Relaxed surfaces of Lu2MoO6 (P2/c)

Miller indices refer to the conventional cell with roughly a = 7.5 Å, b = 5.3 Å, c = 11.2 Å, beta = 104.4°. A slab's termination, or an adsorbate's site, needn't be the most stable one. Unless it was free, the lattice is the bulk crystal's, which may come from another functional.

A (013) slab (32 Lu, 16 Mo and 96 O atoms), relaxed in r2SCAN+U:
144
Lattice="7.5237 0 0 -2.8653 19.0985 0 0 0 27.1416" pbc="T T F"
O 4.69 3.794 7.406
O 0.22 10.813 7.719
O 1.514 1.577 8.103
O 3.609 11.966 8.263
O 4.875 14.395 8.275
O 4.219 0.818 8.437
O 1.044 8.034 8.359
O 5.021 8.182 8.441
O 3.334 17.403 8.427
O -0.126 17.699 8.535
O -0.665 4.872 8.565
O 1.991 14.1 8.726
Mo 2.584 0.393 8.931
Mo 5.043 3.926 9.043
Lu -0.809 6.963 9.024
Mo 0.978 9.891 8.984
Lu 0.961 3.591 9.059
Lu 3.118 7.369 9.122
O 2.824 9.578 9.093
Lu 4.905 10.246 9.052
Mo 3.663 13.462 9.176
Lu -2.258 16.52 9.201
Lu 6.226 0.218 9.364
Lu -0.012 13.108 9.364
Lu 1.767 16.332 9.41
O 6.335 2.539 9.475
O 3.321 3.427 9.591
O 4.656 5.752 9.563
O -2.139 18.663 9.712
O 5.662 12.221 9.803
O -0.411 15.182 9.765
O 1.487 5.825 9.988
O -0.45 9.289 9.999
O 1.183 11.405 10.091
O 3.667 15.497 10.241
O 1.94 18.209 10.65
O 2.66 0.958 10.677
O 3.377 13.018 11.036
O 0.984 3.524 11.109
O -0.668 6.683 11.144
O 3.491 7.642 11.217
O 4.75 10.022 11.161
O -1.571 16.625 11.405
O 5.091 3.895 11.496
O 0.046 13.356 11.547
O 6.697 0.532 11.621
O 1.322 15.688 11.604
Lu 3.124 2.906 11.824
Mo 1.068 5.613 11.817
Mo -0.419 15.239 11.843
Lu 4.891 5.993 11.93
O 1.906 9.549 11.882
Lu -1.632 18.787 11.869
Lu 5.419 12.094 12.001
Lu 6.73 2.692 12.064
O 2.756 5.109 12.218
Lu -0.223 8.677 12.175
Lu 1.67 11.863 12.247
Lu 3.427 15.118 12.309
Mo 3.616 9.146 12.357
Mo 2.191 18.703 12.427
O -2.081 14.257 12.528
O -0.424 10.816 12.641
O 4.67 1.469 12.719
O 0.448 18.253 12.71
O 3.339 17.306 12.816
O 1.199 7.08 12.875
O 5.318 8.109 12.92
O 1.446 1.671 13.002
O -0.147 4.768 12.956
O 3.7 11.079 13.077
O 2.111 13.773 13.524
O -0.318 15.781 13.618
O 3.212 8.785 14.14
O -1.907 18.475 14.065
O 6.864 2.347 14.222
O 4.805 5.688 14.185
O 3.459 3.375 14.267
O -1.546 12.249 14.326
O -0.011 8.986 14.423
O 1.345 11.302 14.431
O 2.218 18.739 14.501
O 3.874 15.297 14.614
Mo -0.398 10.852 14.715
Mo 1.043 1.309 14.785
Lu -1.634 14.436 14.833
O 1.903 5.346 14.924
Lu 0.123 17.692 14.895
Lu 4.881 1.778 14.967
Lu 5.452 7.764 15.078
Lu 3.898 17.46 15.141
Lu -0.233 4.463 15.212
O 2.753 0.907 15.259
Mo 3.59 4.843 15.324
Lu 1.534 7.55 15.318
Lu 3.425 10.767 15.273
Mo 2.212 14.315 15.299
O 5.485 9.924 15.52
O 0.471 13.866 15.538
O -0.432 6.561 15.646
O 1.747 16.198 15.595
O 3.364 12.93 15.736
O 1.168 2.813 15.925
O 7.432 0.434 15.98
O 5.326 3.772 15.998
O 3.674 6.932 16.033
O -1.584 16.536 16.105
O 1.998 9.498 16.465
O -0.147 11.346 16.492
O -1.874 14.058 16.901
O 5.108 1.167 17.142
O 0.61 18.149 17.051
O 3.172 4.63 17.153
O 3.655 17.333 17.338
O 3.932 10.892 17.43
O 2.204 14.372 17.377
O 0.002 4.703 17.579
O 1.337 7.029 17.551
O 5.847 7.917 17.667
Lu 0.026 13.222 17.732
Lu 5.956 10.238 17.778
Lu 1.805 16.447 17.777
Lu 4.051 13.034 17.941
O 1.835 0.878 18.049
Lu 1.541 3.087 18.02
Mo -1.87 16.092 17.966
Lu 7.277 0.21 18.09
Lu 5.467 3.492 18.117
Mo -0.384 6.53 18.098
Lu 3.698 6.865 18.083
Mo 3.681 0.565 18.158
Mo 2.075 10.062 18.21
O -0.198 15.454 18.416
O 5.323 5.584 18.577
O 1.919 11.855 18.607
O 7.161 2.273 18.701
O 0.439 9.638 18.705
O -1.54 12.151 18.714
O 3.614 2.421 18.783
O 4.442 15.16 18.866
O -1.816 17.588 18.879
O 3.145 8.879 19.039
O 1.573 18.742 19.423
O -0.031 6.662 19.735

A (013) slab (32 Lu, 16 Mo and 96 O atoms), relaxed in r2SCAN+U with the first 61 atoms held:
144
Lattice="7.5237 0 0 -2.8653 19.0985 0 0 0 26.7007" pbc="T T F"
O 4.764 10.083 11.148
O 3.467 7.728 11.183
O 3.252 13.067 11.197
O -0.675 6.612 11.263
O -1.539 16.616 11.389
O 5.12 3.973 11.475
O 1.313 15.637 11.515
O 6.766 0.49 11.618
O -0.027 13.315 11.557
Mo 1.007 5.61 11.848
Mo -0.426 15.193 11.825
Lu 3.046 2.908 11.882
Lu 4.817 6.098 11.932
Lu -1.591 18.779 11.857
Lu 6.807 2.671 12.045
O 1.912 9.616 12.016
Lu 5.375 12.106 12.124
O 2.746 5.161 12.153
Lu -0.159 8.679 12.237
Mo 3.651 9.168 12.321
Lu 1.613 11.869 12.287
Lu 3.384 15.097 12.312
Mo 2.219 18.683 12.344
O 4.685 1.462 12.612
O -2.108 14.287 12.551
O -0.462 10.804 12.694
O 0.48 18.238 12.654
O 3.332 17.26 12.78
O 5.334 8.165 12.906
O 1.406 1.71 12.972
O -0.106 4.694 13.021
O 1.191 7.049 12.986
O 3.688 11.108 13.136
O 2.035 13.814 13.565
O -0.242 15.74 13.576
O -1.895 18.446 14.006
O 4.764 5.762 14.12
O 6.849 2.29 14.235
O 3.467 3.406 14.156
O 3.252 8.746 14.17
O -1.539 12.294 14.362
O 2.255 18.75 14.447
O -0.027 8.994 14.53
O 1.313 11.316 14.488
O 3.901 15.267 14.59
Mo 1.007 1.288 14.821
Mo -0.426 10.872 14.798
Lu -1.591 14.458 14.83
Lu 4.817 1.777 14.905
Lu 0.18 17.685 14.855
O 1.912 5.295 14.989
Lu 3.942 17.448 15.018
O 2.746 0.84 15.125
Lu 5.375 7.785 15.096
Lu -0.159 4.357 15.209
Mo 3.651 4.846 15.293
Lu 1.613 7.548 15.26
Lu 3.384 10.775 15.284
Mo 2.219 14.361 15.317
O 5.416 9.966 15.524
O 1.82 16.239 15.584
O 4.791 3.614 7.576
O 2.368 5.53 7.788
O -0.109 10.986 7.962
O 1.599 1.611 8.114
O 0.769 8.207 8.109
O 3.494 11.966 8.32
O 4.772 14.382 8.253
O 4.241 0.747 8.434
O 3.349 17.355 8.419
O 5.021 8.236 8.451
O -0.106 17.653 8.576
Lu 1.43 4.002 8.831
O -0.643 4.819 8.771
O 1.941 14.06 8.839
Mo 2.598 0.397 8.94
Lu 3.108 7.169 8.872
Mo 0.867 9.844 8.947
O 2.697 9.527 9.027
Lu 4.779 10.269 9.003
Lu -0.849 6.957 9.091
Mo 5.163 3.898 9.191
Lu -2.229 16.494 9.188
Lu 6.268 0.212 9.319
Mo 3.659 13.453 9.261
Lu 1.753 16.285 9.347
Lu -0.053 12.968 9.361
O 6.189 2.412 9.701
O 3.364 3.458 9.738
O 4.707 5.832 9.653
O -2.115 18.648 9.694
O -0.494 15.085 9.775
O 5.482 12.327 9.899
O 1.404 6.132 10.11
O -0.363 9.134 10.136
O 1.124 11.337 10.187
O 3.696 15.468 10.261
O 1.981 18.183 10.617
O 2.668 0.953 10.698
O 0.973 3.688 11.046
O 0.471 13.919 15.633
O 3.333 12.944 15.785
O -0.4 6.561 15.904
O 7.46 0.396 16.017
O 1.238 2.785 15.95
O 5.31 3.843 15.964
O 3.616 6.916 16.135
O -1.537 16.549 16.102
O 1.972 9.369 16.547
O -0.167 11.349 16.578
O -1.893 14.1 16.935
O 0.665 18.2 17.038
O 5.073 1.282 17.106
O 3.252 4.644 17.229
O 3.725 17.305 17.324
O -0.044 4.574 17.497
O 3.864 10.871 17.487
O 2.201 14.397 17.453
O 5.711 7.873 17.666
Mo -0.519 6.392 17.833
Lu 5.911 10.273 17.812
Lu 0.017 13.268 17.762
Lu 1.854 16.457 17.78
Lu 4.023 13.068 17.95
Mo -1.873 16.097 17.949
Lu 1.587 3.045 18.045
Lu 7.333 0.132 18.123
O 1.881 0.878 18.06
Lu 5.459 3.395 18.102
Mo 3.731 0.557 18.159
Lu 3.769 6.847 18.192
Mo 2.043 10.033 18.263
O -0.185 15.494 18.413
O 1.037 6.84 18.459
O 7.173 2.238 18.709
O 0.393 9.6 18.732
O 1.867 11.81 18.672
O -1.583 12.164 18.735
O 5.509 5.597 18.787
O 3.64 2.408 18.873
O 4.451 15.183 18.893
O -1.765 17.597 18.894
O 3.099 8.804 19.09
O 1.721 18.736 19.374

A (21-1) slab (32 Lu, 16 Mo and 96 O atoms), relaxed in r2SCAN+U:
144
Lattice="12.3645 0 0 6.1934 11.3265 0 0 0 27.407" pbc="T T F"
O 8.079 1.967 7.472
O 13.442 5.846 7.523
O 2.904 2.927 8.217
O 6.596 5.661 8.23
O 5.955 9.453 8.227
O 2.933 0.186 8.291
O 15.285 7.726 8.404
O 9.398 4.738 8.509
O 9.22 7.384 8.495
O 12.247 9.329 8.553
O 12.767 1.925 8.718
O 15.523 11.233 8.68
Mo 14.371 6.09 8.928
O 3.762 5.436 8.981
Mo 8.191 5.921 9.015
Lu 7.977 9.394 8.965
Mo 2.172 1.641 9.143
Mo 8.349 1.595 9.094
Lu 5.012 3.643 9.118
Lu 5.081 7.578 9.051
Lu 14.298 9.521 9.203
Lu 17.624 11.296 9.172
Lu 11.203 11.079 9.277
O 10.103 2.19 9.54
Lu 11.454 3.859 9.479
O 7.064 0.308 9.626
O 7.092 3.016 9.627
Lu 11.226 7.798 9.562
O 4.409 1.733 9.867
O 13.526 4.687 9.905
O 7.106 7.679 9.901
O 9.958 9.504 10.034
O 13.398 7.305 10.072
O 7.355 11.097 10.065
O 16.51 9.184 10.239
O 10.76 5.755 10.584
O 7.959 5.457 10.743
O 2.116 2.175 10.944
O 5.053 3.968 11.208
O 11.175 0.042 11.309
O 5.024 6.642 11.274
O 14.327 9.646 11.352
O 8.415 1.659 11.496
O 11.663 3.493 11.552
O 11.381 11.017 11.579
O 11.442 8.334 11.693
Lu 7.298 3.527 11.782
O 15.027 5.841 11.941
O 8.377 9.099 11.875
Lu 7.143 7.2 12.031
Mo 16.385 9.637 12.012
Lu 4.152 1.789 12.057
Lu 13.727 3.993 12.103
Mo 10.13 9.617 12.085
Lu 7.081 10.934 12.177
Lu 10.396 1.842 12.255
Lu 13.6 7.707 12.318
Lu 7.294 0.071 12.366
Mo 4.381 5.347 12.381
Mo 10.57 5.345 12.395
O 5.738 9.116 12.372
O 9.397 3.958 12.583
O 12.388 5.771 12.721
O 9.402 6.657 12.742
O 3.03 0.019 12.775
O 6.135 2.022 12.926
O 6.417 5.253 12.98
O 15.717 8.289 13.011
O 3.421 3.622 13.07
O 15.692 11.007 13.127
O 12.533 1.399 13.277
O 12.859 9.495 13.6
O 10.149 9.113 13.807
O 4.281 5.883 14.13
O 13.394 3.66 14.337
O 7.316 7.601 14.28
O 10.398 2.029 14.427
O 7.291 10.32 14.396
O 10.68 5.261 14.481
O 13.784 7.264 14.632
O 7.412 0.625 14.665
O 4.426 1.511 14.686
O 7.418 3.324 14.824
Mo 6.244 1.937 15.012
Mo 12.434 1.935 15.026
Lu 9.521 7.211 15.041
O 17.27 9.492 15.035
Lu 9.408 10.902 15.089
Lu 6.418 5.441 15.152
Lu 15.927 7.674 15.23
Lu 3.087 3.289 15.304
Lu 12.663 5.493 15.35
Mo 12.878 8.992 15.322
Lu 9.671 0.082 15.376
Mo 6.623 8.971 15.395
O 1.788 1.441 15.466
O 14.631 9.51 15.532
Lu 9.516 3.755 15.625
O 11.566 10.274 15.714
O 11.627 7.591 15.828
O 5.152 3.789 15.855
O 8.399 5.623 15.911
O 11.791 0.64 16.133
O 5.64 7.241 16.098
O 8.681 8.963 16.055
O 11.762 3.314 16.199
O 14.699 5.107 16.463
O 8.855 1.825 16.664
O 6.054 1.528 16.823
O 6.498 9.424 17.168
O 15.652 7.511 17.342
O 9.61 11.304 17.335
O 13.05 9.105 17.373
O 3.289 2.595 17.502
O 12.406 5.549 17.54
O 15.902 10.929 17.506
O 9.722 4.266 17.78
O 9.75 6.974 17.781
Lu 11.782 10.81 17.845
Lu 5.361 3.424 17.928
O 6.711 5.092 17.867
Lu 11.805 7.529 18.13
Lu 5.383 7.313 18.235
Lu 8.71 9.088 18.204
Lu 11.802 3.639 18.289
Mo 14.643 5.641 18.264
Mo 8.466 5.687 18.313
Mo 8.623 1.362 18.392
O 13.052 1.846 18.426
Lu 15.031 9.215 18.442
Lu 17.927 11.03 18.356
Mo 2.444 1.192 18.479
O 4.048 5.357 18.689
O 7.484 7.376 18.727
O 7.416 2.544 18.898
O 10.761 9.28 18.854
O 13.788 11.224 18.912
O 7.723 10.883 19.003
O 13.881 7.096 19.116
O 10.218 1.621 19.177
O 13.911 4.355 19.19
O 17.053 9.155 19.18
O 3.373 1.436 19.884
O 8.736 5.315 19.935

A (100) slab (16 Lu, 8 Mo and 48 O atoms), relaxed in r2SCAN+U:
72
Lattice="5.245 0 0 0 11.1968 0 0 0 29.9748" pbc="T T F"
O 1.869 9.088 7.502
O 2.948 3.2 7.583
Lu 1.486 1.622 8.163
O 4.695 5.167 8.366
O 0.495 11.013 8.601
Mo 3.79 3.839 9.039
O 5.095 2.415 9.083
Mo 1.301 9.202 9.088
O 5.114 8.035 9.188
O 2.59 1.89 9.842
O 2.272 7.662 9.829
Lu 0.786 6.144 9.932
O 2.372 4.542 9.964
Lu 4.25 0.387 10.1
O 2.684 10.13 10.067
O 4.93 4.303 10.846
O 0.075 9.912 10.988
Lu 3.767 8.403 11.218
Lu 1.33 2.871 11.411
O 5.116 1.307 11.814
O 0.059 6.864 11.792
O 2.651 6.636 12.375
O 2.53 1.073 12.46
Lu 4.217 5.112 12.783
Lu 0.997 10.651 12.754
O 2.716 3.534 12.907
O 2.504 9.079 12.907
Mo 3.917 1.774 13.442
Mo 1.315 7.377 13.419
O 0.027 3.159 13.462
O 5.225 8.716 13.511
O 4.5 0.149 14.036
O 0.737 5.744 14.026
O 3.31 5.331 14.897
O 1.91 10.874 14.894
Lu 1.644 3.795 14.999
Lu 3.601 9.327 14.976
O 3.335 2.248 15.081
O 1.935 7.791 15.078
O 0.745 1.777 15.938
O 4.508 7.378 15.949
Mo 1.328 0.151 16.532
O 0.02 4.406 16.464
O 5.218 9.963 16.513
Mo 3.93 5.745 16.556
O 2.741 4.043 17.068
O 2.529 9.588 17.068
Lu 4.248 2.471 17.221
Lu 1.029 8.01 17.192
O 2.715 0.853 17.515
O 2.594 6.486 17.6
O 0.129 0.619 18.161
O 5.186 6.258 18.183
Lu 3.915 10.251 18.564
Lu 1.479 4.719 18.757
O 5.17 3.21 18.987
O 0.315 8.819 19.129
Lu 0.995 1.538 19.875
O 2.561 2.992 19.908
Lu 4.459 6.978 20.043
O 2.873 8.58 20.011
O 2.655 0.035 20.133
O 2.973 5.46 20.146
O 0.132 5.087 20.787
Mo 3.944 3.92 20.887
Mo 1.455 9.283 20.936
O 0.15 10.707 20.891
O 4.75 2.109 21.374
O 0.55 7.955 21.609
Lu 3.759 0.304 21.811
O 2.297 9.922 22.392
O 3.376 4.034 22.473

A (11-1) slab (24 Lu, 12 Mo and 72 O atoms), relaxed in r2SCAN+U:
108
Lattice="9.1715 0 0 3.8215 11.147 0 0 0 28.042" pbc="T T F"
O 3.252 2.29 7.43
O 3.298 5.224 7.37
O 10.01 7.249 7.8
O 7.62 8.542 7.993
Lu 2.96 7.345 8.163
Mo 2.983 3.754 8.345
O 8.954 10.685 8.388
Mo 9.303 8.946 8.515
O 10.317 4.011 8.599
O 11.274 9.276 8.625
Lu 3.093 0.472 9.077
O 0.901 0.25 9.169
O 7.366 5.926 9.208
O 4.369 3.923 9.509
Lu 9.43 5.819 9.534
O 4.392 8.072 9.697
O 6.985 2.101 9.82
O 2.483 2.304 9.909
O 2.531 6.202 9.877
Lu 6.604 7.783 9.883
Lu 9.501 2.224 9.966
O 9.051 8.189 10.143
Lu 6.412 4.268 10.207
Lu 12.619 10.071 10.31
O 6.673 10.002 10.553
O 4.664 1.03 10.744
O 8.565 4.09 10.736
O 5.414 6.158 10.979
O 10.444 10.451 11.085
Mo 6.404 1.098 11.27
Mo 3.691 6.636 11.318
O 8.51 0.97 11.427
Lu 3.519 2.74 11.757
O 9.679 6.122 11.784
O 11.838 8.129 11.772
O 5.719 3.146 11.91
O 7.166 8.065 11.986
O 1.172 3.006 12.061
O 3.225 5.041 12.059
Lu 9.56 8.456 12.287
O 4.601 10.04 12.33
Mo 6.58 10.029 12.413
O 2.598 0.721 12.574
Mo 9.232 4.511 12.558
O 7.506 5.034 12.973
O 8.314 10.167 13.016
O 6.452 1.108 13.161
O 4.427 7.013 13.187
Lu 0.486 1.18 13.251
Lu 6.584 6.904 13.719
O 8.533 2.971 13.916
O 3.876 3.057 13.954
Lu 6.351 3.26 14.007
O 10.361 4.844 13.958
Lu 3.642 8.915 14.035
O 8.804 7.332 14.084
O 6.117 9.118 14.088
O 10.632 9.205 14.126
Lu 3.41 5.272 14.323
Lu 9.507 10.996 14.791
O 5.566 5.162 14.855
O 12.713 11.067 14.881
O 1.68 2.008 15.026
O 2.487 7.141 15.069
O 3.574 0.307 15.468
Mo 9.932 7.665 15.484
Mo 3.414 2.146 15.629
O 5.392 2.136 15.712
Lu 9.605 3.719 15.755
O 6.768 7.134 15.983
O 8.822 9.169 15.981
O 2.828 4.111 16.056
O 4.274 9.03 16.132
O 7.326 4.047 16.27
O 9.486 6.054 16.258
Lu 6.474 9.435 16.285
O 6.833 0.058 16.615
Mo 6.303 5.539 16.724
Mo 12.761 11.077 16.772
O 8.721 1.724 16.957
O 4.579 6.017 17.063
O 10.6 8.085 17.306
O 5.329 11.145 17.298
O 3.321 2.173 17.489
Lu 6.546 2.104 17.732
Lu 3.582 7.907 17.835
O 10.114 3.986 17.899
O 7.51 9.871 18.133
Lu 9.664 9.951 18.076
Lu 3.389 4.392 18.159
O 7.463 5.973 18.165
O 12.18 10.074 18.222
O 5.601 4.104 18.345
Lu 9.735 6.357 18.508
O 5.625 8.253 18.533
O 2.627 6.249 18.834
O 5.271 0.778 18.873
Lu 3.079 0.556 18.965
O 7.891 2.9 19.417
O 8.848 8.164 19.443
Mo 9.862 3.23 19.527
O 1.039 1.491 19.654
Mo 7.01 8.422 19.697
Lu 7.033 4.831 19.879
O 2.373 3.633 20.049
O 9.155 4.927 20.242
O 6.742 9.886 20.612
O 6.695 6.952 20.672
